Relaxed structures from a DFT study of interstitial H in amorphous In-Ga-Zn oxide (In:Ga:Zn = 1:4:1)

They can include metastable forms and reference structures, such as a clean host or a free molecule. Learned potentials proposed many of the starting structures, and made any amorphous part.

A periodic cell (Ga48HIn12O102Zn12, charge +1), relaxed in HSE06:
175
Lattice="12.8 0 0 0 12.8 0 0 0 12.8" pbc="T T T"
O 8.529 12.78 0.003
O 5.463 0.082 0.246
O 7.55 4.625 0.169
O 11.117 10.718 0.217
Zn 11.959 5.663 0.278
O 8.476 9.927 0.339
O 0.007 3.872 0.361
O 2.737 5.923 0.374
Ga 5.365 1.96 0.541
O 11.801 1.224 0.579
O 9.592 2.935 0.579
O 5.16 3.982 0.592
In 6.996 11.434 0.635
Ga 1.671 10.662 0.698
Zn 1.715 7.599 0.858
Ga 2.644 0.81 1.145
O 10.32 5.566 1.223
Zn 8.653 1.391 1.262
Zn 1.454 4.645 1.337
O 10.832 8.335 1.279
Ga 4.343 8.832 1.318
O 7.93 6.965 1.462
Ga 9.881 9.941 1.538
O 2.961 11.87 1.595
O 6.811 2.136 1.719
O 2.582 9.18 1.668
In 4.228 5.41 1.827
O 0.379 6.465 1.782
O 5.741 9.994 1.757
O 4.081 1.698 1.945
Ga 6.947 4.053 1.886
Ga 10.038 3.968 2.027
O 4.99 7.286 2.031
O 1.468 1.822 2.147
Ga 9.632 7.137 2.071
Ga 12.45 1.777 2.21
O 0.701 11.096 2.442
Zn 6.787 8.057 2.482
H 10.071 12.233 2.621
O 7.085 12.115 2.67
O 10.405 11.3 2.781
O 2.617 4.414 2.908
O 8.882 8.968 2.931
O 9.412 0.836 3.01
O 11.473 3.195 2.965
O 8.476 4.057 2.995
O 5.689 4.636 3.148
In 5.6 0.963 3.225
Ga 2.325 11.538 3.288
Ga 12.394 6.987 3.361
Ga 12.105 11.488 3.515
O 12.087 0.609 3.648
Ga 6.054 10.661 3.57
O 10.551 6.657 3.684
In 2.615 2.414 3.932
O 0.101 8.656 3.932
O 6.156 8.877 4.14
O 4.891 11.997 4.136
Ga 8.24 12.623 4.151
Ga 10.569 1.298 4.426
O 3.071 7.348 4.388
O 2.886 10.236 4.428
O 2.228 0.164 4.541
Zn 12.32 4.089 4.49
Zn 2.273 5.579 4.515
Ga 1.885 8.721 4.534
O 7.199 1.316 4.608
O 4.614 2.364 4.634
Zn 8.237 3.089 4.621
O 0.333 5.863 4.666
Ga 8.822 9.454 4.691
Ga 5.186 4.292 4.898
O 7.663 10.951 4.87
O 0.956 2.916 5.088
O 12.687 11.185 5.211
In 4.904 7.814 5.35
O 10.496 9.909 5.278
O 10.075 2.765 5.386
Ga 9.905 6.699 5.426
O 9.653 0.054 5.511
O 5.877 5.998 5.64
O 3.499 4.577 5.718
O 8.484 7.848 5.652
Ga 12.167 9.238 5.723
O 6.726 3.612 5.851
In 3.789 11.549 5.907
Ga 0.957 12.556 5.871
O 9.095 5.165 6.085
In 5.988 1.633 6.343
O 11.38 7.418 6.29
O 1.114 8.744 6.258
O 5.355 10.258 6.414
O 11.952 4.415 6.527
Ga 7.281 5.264 6.565
Ga 12.651 6.156 6.819
O 0.127 0.936 6.946
Ga 0.335 2.781 6.868
Ga 7.008 11.069 6.884
Zn 10.327 11.069 6.869
O 4.386 0.437 6.977
Ga 10.123 3.717 7.043
O 1.979 11.504 7.029
O 7.317 0.068 7.082
O 3.835 8.27 7.111
Ga 9.046 0.711 7.213
O 1.675 6.236 7.213
O 8.56 10.079 7.232
Ga 8.06 8.341 7.445
Ga 2.924 4.84 7.455
Ga 2.119 8.008 7.624
O 11.935 9.976 7.685
O 8.74 2.445 7.799
O 6.369 7.843 7.842
O 1.725 3.451 7.925
Ga 5.151 9.252 8.092
O 10.288 12.552 8.122
Ga 0.861 10.676 8.242
O 11.615 2.601 8.266
O 5.821 2.224 8.409
O 7.316 5.332 8.393
O 10.161 4.808 8.603
O 9.226 7.502 8.564
O 6.342 10.635 8.634
Ga 4.448 0.958 8.713
O 12.422 6.97 8.655
O 3.946 5.346 8.838
In 11.031 8.454 8.813
Zn 5.647 6.212 8.944
In 11.937 0.622 9.048
O 1.7 9.22 8.975
Ga 7.466 2.3 9.258
Ga 8.827 5.84 9.335
O 2.95 1.623 9.54
O 0.531 11.954 9.502
Ga 11.413 3.914 9.552
Ga 1.503 3.12 9.755
O 4.553 8.795 9.778
O 7.821 0.611 9.948
O 0.26 4.587 9.964
Ga 6.747 11.779 9.967
O 5.029 12.654 10.054
Ga 0.43 6.405 10.206
O 2.124 7.023 10.467
O 8.465 11.06 10.463
O 0.341 1.893 10.609
O 7.726 3.458 10.649
O 10.439 9.006 10.731
In 2.692 9.049 10.86
Zn 1.662 12.562 10.947
O 10.928 0.175 10.988
O 5.569 5.721 10.987
Ga 3.65 2.269 11.113
O 10.724 3.334 11.125
O 2.65 3.778 11.09
In 3.504 5.68 11.123
O 9.083 5.764 11.133
Ga 9.129 12.684 11.075
O 7.379 8.224 11.212
Ga 5.7 8.957 11.211
Ga 8.751 9.501 11.345
O 5.409 2.42 11.481
O 5.987 10.787 11.56
O 2.957 11.028 11.577
Ga 6.215 4.148 11.701
O 12.239 6.875 11.652
Ga 4.471 12.046 11.739
Ga 9.091 3.991 11.89
O 2.996 0.896 12.145
Ga 12.12 2.554 12.081
O 4.298 8.471 12.297
In 11.814 8.83 12.29
Zn 7.818 6.647 12.38
O 1.071 9.154 12.403
Ga 11.781 12.324 12.529
O 0.779 12.096 12.628

A periodic cell (Ga48HIn12O102Zn12, charge +1), relaxed in r2SCAN:
175
Lattice="12.8 0 0 0 12.8 0 0 0 12.8" pbc="T T T"
O 8.495 0.031 0.003
O 5.38 0.096 0.229
O 7.448 4.581 0.185
O 0.048 3.887 0.308
Zn 11.965 5.652 0.264
O 2.719 5.931 0.341
O 4.865 3.898 0.356
O 8.47 9.953 0.387
O 11.161 10.749 0.353
Ga 5.361 1.99 0.541
O 11.927 1.183 0.553
O 9.608 2.961 0.603
In 6.956 11.451 0.617
Zn 1.717 7.536 0.855
Ga 1.457 10.487 1.06
Ga 2.706 0.763 1.166
O 10.314 5.573 1.189
Zn 8.705 1.386 1.292
Zn 1.459 4.613 1.348
O 10.797 8.378 1.354
Ga 4.285 8.867 1.421
O 7.892 6.861 1.501
O 6.821 2.199 1.703
In 4.252 5.373 1.743
Ga 9.827 10.011 1.662
O 2.822 11.789 1.651
O 0.367 6.423 1.784
O 5.69 10.035 1.795
O 5.009 7.272 1.929
O 2.495 9.056 1.895
O 4.11 1.649 2.001
Ga 7.107 4.093 1.963
Ga 10.118 3.979 2.053
Ga 9.606 7.131 2.087
Ga 12.484 1.734 2.237
O 1.502 1.779 2.16
Zn 6.78 8.013 2.521
O 0.512 11.135 2.561
O 7.138 12.122 2.621
O 11.592 3.241 2.931
O 2.64 4.421 2.892
O 10.092 11.346 2.949
O 8.798 8.867 2.952
O 9.358 1.228 3.116
O 8.581 4.134 3.071
O 5.712 4.613 3.064
In 5.693 0.948 3.241
Ga 12.404 6.981 3.363
Ga 2.168 11.62 3.387
Ga 6.074 10.664 3.602
Ga 11.8 11.464 3.608
O 12.092 0.593 3.672
O 10.57 6.616 3.68
In 2.661 2.424 3.929
O 0.122 8.652 3.918
Ga 8.495 12.495 3.937
O 6.121 8.859 4.149
O 4.923 12.008 4.163
O 3.132 7.358 4.424
Ga 10.631 1.333 4.473
Zn 8.313 2.881 4.52
Zn 12.362 4.115 4.493
Zn 2.318 5.599 4.493
Ga 1.921 8.718 4.495
O 2.822 10.302 4.457
O 2.218 0.227 4.607
O 7.271 1.169 4.639
O 4.671 2.381 4.624
O 0.378 5.887 4.685
Ga 8.818 9.422 4.699
O 7.684 10.938 4.839
Ga 5.241 4.276 4.857
O 0.989 2.934 5.093
O 10.524 9.875 5.225
O 12.634 11.218 5.245
O 10.156 2.791 5.426
Ga 9.927 6.684 5.422
O 9.728 0.014 5.495
In 4.954 7.804 5.457
O 5.924 5.956 5.609
O 3.533 4.583 5.695
O 8.484 7.809 5.656
Ga 12.192 9.224 5.718
O 6.811 3.574 5.766
In 3.785 11.585 5.923
Ga 0.907 12.587 5.893
O 9.152 5.169 6.127
O 1.132 8.745 6.246
In 6.043 1.612 6.31
O 11.386 7.431 6.297
O 5.349 10.275 6.435
O 11.989 4.443 6.548
Ga 7.333 5.205 6.534
Ga 12.676 6.184 6.816
Ga 7.037 11.051 6.845
Zn 10.355 11.083 6.806
Ga 0.345 2.824 6.865
O 4.383 0.492 6.978
O 0.078 0.983 6.954
Ga 10.146 3.732 7.067
O 1.955 11.562 7.064
O 7.317 0.039 7.162
Ga 9.042 0.699 7.171
O 3.817 8.299 7.171
O 8.599 10.052 7.173
O 1.69 6.243 7.252
Ga 2.959 4.857 7.431
Ga 8.054 8.326 7.439
Ga 2.096 8.029 7.652
O 11.915 9.991 7.682
O 8.766 2.442 7.785
O 6.332 7.834 7.757
O 1.766 3.452 7.921
Ga 5.151 9.268 8.132
O 10.256 12.528 8.119
Ga 0.82 10.707 8.243
O 11.615 2.655 8.299
O 5.865 2.299 8.374
O 7.313 5.321 8.374
O 10.15 4.849 8.632
O 9.172 7.531 8.64
O 6.436 10.553 8.644
Ga 4.53 1.03 8.705
O 12.422 7.019 8.66
O 3.964 5.359 8.837
In 10.995 8.484 8.835
Zn 5.661 6.226 8.907
In 11.874 0.655 9.016
O 1.642 9.249 8.989
Ga 7.503 2.324 9.246
Ga 8.789 5.838 9.374
O 0.48 11.995 9.51
O 2.999 1.615 9.585
Ga 11.399 3.969 9.584
Ga 1.492 3.216 9.742
O 4.55 8.766 9.816
O 7.85 0.633 9.936
Ga 6.791 11.783 9.919
O 0.254 4.644 9.972
O 5.097 12.659 9.978
Ga 0.436 6.469 10.211
Zn 1.882 0.164 10.408
O 2.13 7.093 10.474
O 8.473 11.072 10.505
O 0.405 1.899 10.577
O 7.763 3.499 10.631
O 10.426 9.039 10.781
In 2.654 9.151 10.858
O 10.934 0.189 10.995
O 2.656 3.842 11.039
O 5.616 5.758 10.978
O 10.741 3.327 11.147
In 3.531 5.739 11.104
Ga 9.122 12.717 11.093
Ga 3.678 2.37 11.196
O 9.057 5.785 11.184
O 2.865 11.261 11.171
O 7.332 8.24 11.283
Ga 5.655 8.986 11.273
O 5.483 2.343 11.379
Ga 8.727 9.504 11.398
O 5.954 10.821 11.545
Ga 4.451 12.088 11.643
Ga 6.182 4.114 11.651
O 12.242 6.907 11.671
Ga 9.094 4.009 11.926
H 1.417 11.586 11.888
Ga 12.167 2.546 12.068
O 2.938 0.975 12.158
Zn 7.733 6.632 12.407
O 4.18 8.69 12.365
In 11.771 8.831 12.366
O 1.072 9.159 12.521
Ga 11.777 12.308 12.507
O 0.811 11.891 12.613

A periodic cell (Ga48HIn12O102Zn12, charge +1), relaxed in HSE06:
175
Lattice="12.8 0 0 0 12.8 0 0 0 12.8" pbc="T T T"
O 5.366 0.087 0.227
O 7.452 4.58 0.183
O 0.053 3.897 0.306
Zn 11.963 5.663 0.276
O 2.737 5.931 0.34
O 11.161 10.759 0.347
O 4.893 3.9 0.389
O 8.472 9.981 0.394
O 11.942 1.189 0.542
Ga 5.35 1.981 0.545
O 9.601 2.965 0.595
In 6.95 11.461 0.624
Zn 1.722 7.542 0.845
Ga 1.462 10.487 1.06
Ga 2.702 0.765 1.166
O 10.32 5.58 1.211
Zn 8.689 1.393 1.287
Zn 1.467 4.635 1.342
O 10.788 8.391 1.345
Ga 4.295 8.867 1.409
O 7.905 6.883 1.492
O 6.805 2.188 1.706
In 4.258 5.374 1.745
Ga 9.827 10.017 1.665
O 2.805 11.799 1.656
O 0.373 6.438 1.786
O 5.697 10.029 1.798
O 5.003 7.27 1.923
O 2.51 9.065 1.872
O 4.109 1.637 2.002
Ga 10.105 3.979 2.045
Ga 7.086 4.077 1.953
Ga 9.61 7.143 2.092
Ga 12.483 1.741 2.229
O 1.501 1.776 2.168
Zn 6.777 8.018 2.517
O 0.516 11.117 2.568
O 7.121 12.125 2.624
O 11.58 3.236 2.922
O 2.651 4.421 2.887
O 8.801 8.868 2.959
O 10.103 11.328 2.963
O 9.338 1.213 3.112
O 8.565 4.115 3.053
O 5.71 4.619 3.07
In 5.677 0.942 3.247
Ga 12.41 6.973 3.372
Ga 2.164 11.62 3.389
Ga 6.068 10.66 3.605
Ga 11.808 11.472 3.606
O 12.075 0.598 3.653
O 10.573 6.633 3.684
In 2.655 2.425 3.924
O 0.129 8.637 3.938
Ga 8.472 12.498 3.944
O 6.098 8.857 4.153
O 4.919 12.003 4.164
O 3.12 7.363 4.433
Ga 10.612 1.326 4.456
Zn 8.306 2.882 4.517
Zn 12.364 4.097 4.495
Zn 2.315 5.597 4.488
Ga 1.92 8.727 4.512
O 2.816 10.309 4.461
O 2.206 0.224 4.605
O 7.248 1.174 4.635
O 4.655 2.385 4.622
O 0.375 5.866 4.672
Ga 8.825 9.427 4.701
O 7.679 10.932 4.83
Ga 5.236 4.275 4.858
O 1 2.932 5.098
O 10.525 9.857 5.249
O 12.618 11.227 5.251
O 10.155 2.783 5.421
Ga 9.932 6.689 5.423
In 4.944 7.783 5.439
O 9.713 0.02 5.485
O 5.929 5.956 5.61
O 3.538 4.602 5.704
O 8.496 7.814 5.663
Ga 12.19 9.21 5.724
O 6.8 3.574 5.769
In 3.786 11.589 5.92
Ga 0.909 12.58 5.898
O 9.156 5.169 6.121
In 6.039 1.613 6.308
O 11.403 7.413 6.29
O 1.137 8.769 6.257
Ga 7.338 5.202 6.526
O 5.342 10.296 6.452
O 11.996 4.43 6.559
Ga 12.666 6.171 6.846
Ga 7.031 11.058 6.849
Zn 10.358 11.071 6.815
Ga 0.358 2.817 6.868
O 4.391 0.49 6.973
O 0.1 0.983 6.962
O 7.321 0.044 7.145
Ga 10.148 3.726 7.059
O 1.959 11.553 7.058
Ga 9.045 0.696 7.163
O 3.837 8.287 7.159
O 8.586 10.058 7.165
O 1.68 6.255 7.257
Ga 2.951 4.869 7.431
Ga 8.063 8.331 7.44
Ga 2.115 8.037 7.639
O 11.917 9.975 7.703
O 8.774 2.435 7.784
O 6.35 7.839 7.78
O 1.764 3.464 7.93
Ga 5.165 9.266 8.125
O 10.27 12.537 8.099
Ga 0.827 10.696 8.239
O 11.624 2.642 8.305
O 5.873 2.284 8.37
O 7.327 5.329 8.363
O 10.154 4.832 8.625
O 9.194 7.536 8.63
O 6.442 10.559 8.644
Ga 4.539 1.02 8.701
O 12.406 7.016 8.68
O 3.952 5.382 8.829
Zn 5.667 6.208 8.907
In 11.003 8.489 8.867
In 11.877 0.649 9.01
O 1.661 9.246 8.984
Ga 7.51 2.31 9.242
Ga 8.806 5.843 9.354
O 0.483 11.999 9.49
O 3.007 1.602 9.577
Ga 11.399 3.954 9.581
Ga 1.481 3.229 9.745
O 4.551 8.796 9.812
O 7.861 0.622 9.926
Ga 6.8 11.779 9.92
O 0.244 4.651 9.975
O 5.109 12.66 9.978
Ga 0.431 6.475 10.226
Zn 1.888 0.156 10.398
O 2.123 7.096 10.502
O 8.479 11.07 10.509
O 0.406 1.913 10.577
O 7.747 3.47 10.639
O 10.425 9.039 10.799
In 2.663 9.154 10.855
O 10.932 0.18 10.99
O 2.668 3.841 11.021
O 5.593 5.732 10.974
O 10.744 3.328 11.147
In 3.523 5.736 11.096
Ga 9.122 12.713 11.097
Ga 3.665 2.355 11.184
O 9.046 5.764 11.164
O 2.872 11.261 11.169
O 7.335 8.252 11.299
Ga 5.661 8.998 11.263
O 5.458 2.349 11.402
Ga 8.727 9.514 11.414
O 5.966 10.827 11.546
Ga 4.461 12.08 11.634
Ga 6.176 4.108 11.666
O 12.243 6.922 11.682
Ga 9.082 3.993 11.909
H 1.415 11.581 11.89
Ga 12.175 2.559 12.067
O 2.925 0.986 12.165
Zn 7.753 6.628 12.404
O 4.191 8.704 12.354
In 11.773 8.843 12.376
O 1.068 9.169 12.518
Ga 11.783 12.313 12.5
O 0.81 11.883 12.608
O 8.473 0.041 12.794

A periodic cell (Ga48HIn12O102Zn12, charge +1), relaxed in r2SCAN:
175
Lattice="12.8 0 0 0 12.8 0 0 0 12.8" pbc="T T T"
O 7.425 4.602 0.173
O 5.461 0.096 0.262
O 0.042 3.925 0.334
O 4.851 3.889 0.31
Zn 11.986 5.696 0.286
O 11.099 10.781 0.294
O 2.713 5.968 0.359
O 8.486 9.894 0.355
Ga 5.391 1.989 0.516
Ga 1.638 10.881 0.483
O 11.761 1.277 0.606
O 9.559 3.007 0.621
In 7.024 11.434 0.595
Zn 1.688 7.586 0.874
Ga 2.704 0.866 1.184
O 10.355 5.591 1.218
Ga 4.563 8.715 1.248
Zn 8.746 1.373 1.285
Zn 1.457 4.639 1.368
O 10.84 8.399 1.356
O 7.951 6.847 1.498
Ga 9.832 10.007 1.633
O 2.812 11.886 1.621
O 6.846 2.189 1.684
In 4.259 5.315 1.734
O 2.787 9.067 1.742
O 5.785 9.996 1.736
O 0.401 6.465 1.833
O 4.132 1.706 1.991
Ga 7.129 4.075 1.953
O 5.12 7.158 1.97
O 1.479 1.858 2.15
Ga 10.112 4 2.07
Ga 9.656 7.148 2.093
Ga 12.458 1.775 2.241
O 0.48 11.111 2.313
Zn 6.867 7.912 2.623
O 7.161 12.1 2.606
H 2.844 9.281 2.695
O 2.643 4.425 2.902
O 10.096 11.318 2.936
O 11.576 3.268 2.965
O 8.816 8.851 2.962
O 9.36 1.217 3.133
O 8.577 4.137 3.094
O 5.707 4.534 3.055
In 5.693 0.923 3.206
Ga 2.004 11.559 3.27
Ga 12.419 6.99 3.41
Ga 11.848 11.458 3.441
O 12.1 0.589 3.649
Ga 6.094 10.629 3.557
O 10.587 6.628 3.708
In 2.653 2.421 3.944
Ga 8.481 12.485 3.944
O 0.147 8.635 4.011
O 6.102 8.831 4.139
O 4.923 11.963 4.093
O 2.769 10.205 4.267
O 2.184 0.152 4.526
Ga 10.638 1.283 4.5
Zn 8.301 2.837 4.508
Zn 12.368 4.118 4.512
Zn 2.333 5.595 4.5
O 3.119 7.369 4.455
O 7.239 1.142 4.633
O 4.653 2.333 4.632
O 0.392 5.886 4.726
Ga 8.808 9.411 4.709
Ga 1.885 8.67 4.761
O 7.664 10.916 4.827
Ga 5.237 4.234 4.851
O 0.984 2.915 5.096
O 12.662 11.157 5.089
O 10.473 9.86 5.306
Ga 9.92 6.679 5.444
O 10.113 2.718 5.473
In 4.964 7.783 5.491
O 9.705 12.778 5.501
O 5.923 5.927 5.579
O 3.526 4.545 5.686
O 8.458 7.786 5.654
Ga 12.153 9.262 5.742
O 6.792 3.537 5.779
In 3.732 11.579 5.794
Ga 0.85 12.558 5.814
O 9.148 5.144 6.115
In 5.992 1.577 6.32
O 11.368 7.418 6.341
O 1.065 8.739 6.411
O 5.294 10.275 6.382
O 11.97 4.419 6.545
Ga 7.329 5.176 6.512
Ga 12.674 6.165 6.817
Ga 6.985 11.054 6.822
O 12.778 0.944 6.853
Ga 0.317 2.781 6.864
Zn 10.268 11.071 6.859
O 1.916 11.504 6.94
O 4.333 0.426 6.963
O 7.294 0.035 7.141
Ga 10.123 3.716 7.074
Ga 9.012 0.716 7.152
O 3.733 8.323 7.152
O 8.526 10.04 7.184
O 1.689 6.213 7.257
Ga 2.94 4.806 7.425
Ga 8.014 8.306 7.435
O 6.268 7.845 7.701
O 11.901 10.036 7.688
O 8.723 2.437 7.819
Ga 2.068 7.969 7.806
O 1.739 3.412 7.916
Ga 5.085 9.301 8.075
O 10.189 12.535 8.14
Ga 0.843 10.723 8.229
O 11.623 2.624 8.309
O 7.315 5.346 8.348
O 5.779 2.215 8.395
O 10.16 4.841 8.629
O 9.165 7.53 8.623
O 6.361 10.584 8.61
Ga 4.405 0.94 8.706
O 12.463 7.034 8.675
O 3.958 5.321 8.81
In 11.005 8.474 8.8
Zn 5.641 6.191 8.875
In 11.848 0.621 9.006
O 1.659 9.301 9.056
Ga 7.425 2.29 9.256
Ga 8.792 5.835 9.364
O 0.542 12.059 9.435
O 2.913 1.581 9.609
Ga 11.407 3.949 9.584
Ga 1.506 3.164 9.752
O 4.532 8.828 9.77
Ga 6.715 11.759 9.935
O 7.743 0.605 9.972
O 0.262 4.626 9.973
O 4.956 12.571 10.014
Ga 0.444 6.444 10.229
O 2.167 7.061 10.372
O 8.446 11.05 10.47
O 0.367 1.927 10.643
O 7.751 3.5 10.606
Zn 1.578 0.156 10.829
O 10.473 9.02 10.761
O 5.614 5.742 10.932
In 2.699 9.083 10.893
O 10.885 0.233 10.968
O 2.674 3.821 11.044
Ga 9.092 12.699 11.046
Ga 3.703 2.335 11.139
In 3.541 5.724 11.135
O 10.725 3.366 11.158
O 9.061 5.787 11.174
O 7.389 8.214 11.205
Ga 5.72 8.961 11.167
O 5.505 2.324 11.36
Ga 8.772 9.492 11.359
Ga 6.18 4.113 11.626
O 5.966 10.787 11.555
O 12.349 6.955 11.726
O 2.96 10.999 11.752
Ga 4.449 12.075 11.753
Ga 9.072 4.016 11.913
Ga 12.128 2.59 12.105
O 3.027 0.946 12.175
O 4.332 8.386 12.262
Zn 7.756 6.647 12.407
In 11.816 8.901 12.37
O 0.696 12.21 12.416
O 1.122 9.189 12.547
Ga 11.694 12.389 12.535
O 8.561 0.006 12.799

A periodic cell (Ga48HIn12O102Zn12, charge +1), relaxed in HSE06:
175
Lattice="12.8 0 0 0 12.8 0 0 0 12.8" pbc="T T T"
O 7.431 4.595 0.174
O 5.446 0.086 0.261
O 0.05 3.935 0.334
O 4.873 3.888 0.341
Zn 11.986 5.706 0.293
O 11.101 10.789 0.29
O 2.735 5.97 0.367
O 8.487 9.925 0.362
Ga 5.382 1.979 0.523
Ga 1.647 10.884 0.461
O 11.787 1.277 0.595
O 9.559 3.006 0.612
In 7.014 11.443 0.604
Zn 1.7 7.593 0.877
Ga 2.702 0.865 1.184
O 10.363 5.594 1.237
Ga 4.572 8.712 1.244
Zn 8.728 1.382 1.282
O 10.829 8.409 1.348
Zn 1.467 4.663 1.363
O 7.965 6.868 1.485
Ga 9.833 10.014 1.636
O 2.793 11.887 1.613
O 6.831 2.181 1.689
In 4.269 5.316 1.74
O 2.805 9.068 1.743
O 5.799 9.984 1.743
O 0.405 6.48 1.835
Ga 7.113 4.061 1.946
O 4.131 1.689 1.994
O 5.124 7.155 1.962
Ga 10.106 3.998 2.062
Ga 9.659 7.155 2.094
O 1.48 1.846 2.161
Ga 12.457 1.773 2.239
O 0.472 11.117 2.321
Zn 6.871 7.926 2.614
O 7.141 12.106 2.611
H 2.855 9.3 2.688
O 2.655 4.423 2.9
O 10.101 11.303 2.948
O 11.569 3.262 2.957
O 8.816 8.851 2.969
O 9.339 1.205 3.131
O 8.568 4.118 3.075
O 5.71 4.539 3.063
In 5.678 0.918 3.215
Ga 1.996 11.56 3.264
Ga 12.419 6.979 3.418
Ga 11.847 11.464 3.447
O 12.081 0.594 3.642
Ga 6.088 10.626 3.563
O 10.587 6.64 3.708
In 2.649 2.423 3.938
O 0.143 8.623 4.019
Ga 8.456 12.489 3.951
O 6.082 8.83 4.146
O 4.917 11.96 4.094
O 2.762 10.209 4.255
O 2.175 0.142 4.524
Ga 10.616 1.279 4.486
Zn 8.293 2.84 4.508
Zn 12.371 4.098 4.515
Zn 2.329 5.591 4.497
O 3.107 7.371 4.46
O 7.216 1.149 4.631
O 4.636 2.34 4.631
O 0.388 5.865 4.714
Ga 1.881 8.679 4.745
Ga 8.813 9.416 4.71
O 7.659 10.911 4.819
Ga 5.232 4.236 4.854
O 1 2.914 5.103
O 12.646 11.161 5.1
O 10.473 9.844 5.323
Ga 9.925 6.684 5.442
O 10.112 2.716 5.465
In 4.954 7.763 5.471
O 9.686 12.786 5.493
O 5.927 5.928 5.582
O 3.533 4.566 5.698
O 8.471 7.793 5.66
Ga 12.152 9.248 5.746
O 6.781 3.538 5.783
In 3.731 11.586 5.791
Ga 0.852 12.548 5.818
O 9.15 5.148 6.112
In 5.985 1.581 6.319
O 11.386 7.402 6.327
O 1.077 8.764 6.401
O 5.285 10.3 6.399
Ga 7.332 5.176 6.508
O 11.977 4.405 6.556
Ga 12.664 6.152 6.84
Ga 6.977 11.06 6.827
O 0 0.943 6.857
Ga 0.332 2.774 6.869
Zn 10.268 11.054 6.868
O 1.921 11.496 6.938
O 4.335 0.43 6.957
O 7.291 0.041 7.124
Ga 9.008 0.71 7.147
Ga 10.123 3.712 7.064
O 3.761 8.307 7.14
O 8.513 10.046 7.176
O 1.676 6.228 7.263
Ga 2.933 4.822 7.427
Ga 8.025 8.311 7.437
O 6.289 7.849 7.722
O 11.904 10.014 7.707
O 8.732 2.428 7.816
Ga 2.087 7.986 7.768
O 1.739 3.427 7.925
Ga 5.103 9.295 8.071
O 10.198 12.538 8.12
Ga 0.849 10.713 8.226
O 11.64 2.608 8.318
O 7.327 5.353 8.34
O 5.786 2.203 8.391
O 10.163 4.819 8.624
O 9.187 7.534 8.614
O 6.366 10.59 8.612
Ga 4.41 0.935 8.702
O 12.439 7.022 8.691
O 3.944 5.348 8.807
In 11.014 8.478 8.839
Zn 5.647 6.176 8.881
In 11.842 0.611 8.995
O 1.676 9.288 9.044
Ga 7.431 2.279 9.251
Ga 8.809 5.838 9.344
O 0.538 12.061 9.415
O 2.92 1.58 9.602
Ga 11.411 3.934 9.581
Ga 1.502 3.178 9.757
O 4.537 8.85 9.769
Ga 6.721 11.758 9.937
O 7.751 0.597 9.961
O 0.257 4.632 9.977
O 4.962 12.575 10.013
Ga 0.439 6.449 10.24
O 2.156 7.06 10.426
O 8.45 11.052 10.476
O 7.738 3.472 10.616
O 0.376 1.941 10.651
Zn 1.564 0.171 10.816
O 10.473 9.028 10.78
O 5.594 5.715 10.935
In 2.709 9.079 10.885
O 10.879 0.226 10.961
O 2.687 3.82 11.035
Ga 3.695 2.324 11.133
In 3.534 5.719 11.138
Ga 9.088 12.698 11.053
O 10.732 3.368 11.159
O 9.049 5.765 11.154
O 7.393 8.23 11.219
Ga 5.725 8.974 11.163
O 5.486 2.327 11.383
Ga 8.772 9.505 11.374
Ga 6.177 4.105 11.642
O 5.975 10.795 11.554
O 12.334 6.969 11.726
O 2.97 10.988 11.745
Ga 4.453 12.069 11.743
Ga 9.065 4 11.898
Ga 12.137 2.604 12.108
O 3.017 0.951 12.178
O 4.344 8.404 12.258
Zn 7.774 6.643 12.401
In 11.819 8.91 12.383
O 0.694 12.193 12.392
O 1.122 9.194 12.548
Ga 11.7 12.39 12.523
O 8.534 0.017 12.791
